Relaxed structures: Im-3m Ta(110) on P3121 Te(10-10)

14 cells of Ta(110) on 4 of Te(10-10), with [3-3-5] along [2-42-3]; the film is strained by +1.3% and −2.3% in the plane and +0.9% along its normal. The learned potential PET-MAD placed the film on the substrate, for up to three pairs of terminations. DFT then relaxed up to 6 Å on each side of the interface, with the rest of the substrate held and the rest of the film rigid, and the same atoms of each slab alone.

The strained slab of Im-3m Ta(110) alone (Ta70), relaxed in r2SCAN+rVV10:
70
Lattice="8.9331 5.9503 0 -8.9331 5.9503 0 0 0 22.4" pbc="T T F"
Ta 2.017 1.365 6.615
Ta -1.173 1.79 6.615
Ta 3.932 3.49 6.615
Ta 0.741 3.916 6.615
Ta -2.449 4.34 6.615
Ta -5.639 4.765 6.615
Ta 5.846 5.615 6.615
Ta 2.656 6.04 6.615
Ta -0.534 6.465 6.615
Ta -3.725 6.89 6.615
Ta 4.57 8.165 6.615
Ta 1.379 8.59 6.615
Ta -1.81 9.015 6.615
Ta 0.104 11.141 6.615
Ta 0.422 1.577 8.866
Ta -2.768 2.002 8.866
Ta 2.336 3.702 8.866
Ta -0.854 4.127 8.866
Ta -4.045 4.552 8.866
Ta -7.235 4.977 8.866
Ta 7.441 5.402 8.865
Ta 4.251 5.827 8.866
Ta 1.06 6.252 8.866
Ta -2.13 6.677 8.866
Ta -5.321 7.102 8.866
Ta 2.974 8.377 8.865
Ta -0.216 8.802 8.866
Ta -3.406 9.227 8.865
Ta 2.018 1.363 11.201
Ta -1.173 1.788 11.201
Ta 3.932 3.488 11.201
Ta 0.742 3.914 11.201
Ta -2.449 4.339 11.201
Ta -5.639 4.764 11.201
Ta 5.846 5.614 11.201
Ta 2.656 6.039 11.201
Ta -0.534 6.464 11.201
Ta -3.725 6.889 11.201
Ta 4.57 8.164 11.201
Ta 1.38 8.589 11.201
Ta -1.811 9.014 11.201
Ta 0.104 11.139 11.201
Ta 0.424 1.577 13.577
Ta -2.766 2.002 13.577
Ta 2.338 3.702 13.577
Ta -0.852 4.127 13.577
Ta -4.043 4.552 13.577
Ta -7.233 4.977 13.577
Ta 7.443 5.402 13.577
Ta 4.252 5.827 13.577
Ta 1.062 6.252 13.577
Ta -2.128 6.677 13.577
Ta -5.319 7.102 13.577
Ta 2.976 8.377 13.577
Ta -0.214 8.802 13.577
Ta -3.405 9.227 13.577
Ta 2.022 1.361 15.806
Ta -1.168 1.786 15.806
Ta 3.937 3.486 15.806
Ta 0.746 3.911 15.806
Ta -2.444 4.336 15.806
Ta -5.635 4.761 15.806
Ta 5.851 5.611 15.806
Ta 2.661 6.037 15.806
Ta -0.53 6.462 15.806
Ta -3.72 6.886 15.806
Ta 4.575 8.162 15.806
Ta 1.384 8.587 15.806
Ta -1.806 9.012 15.806
Ta 0.108 11.137 15.806
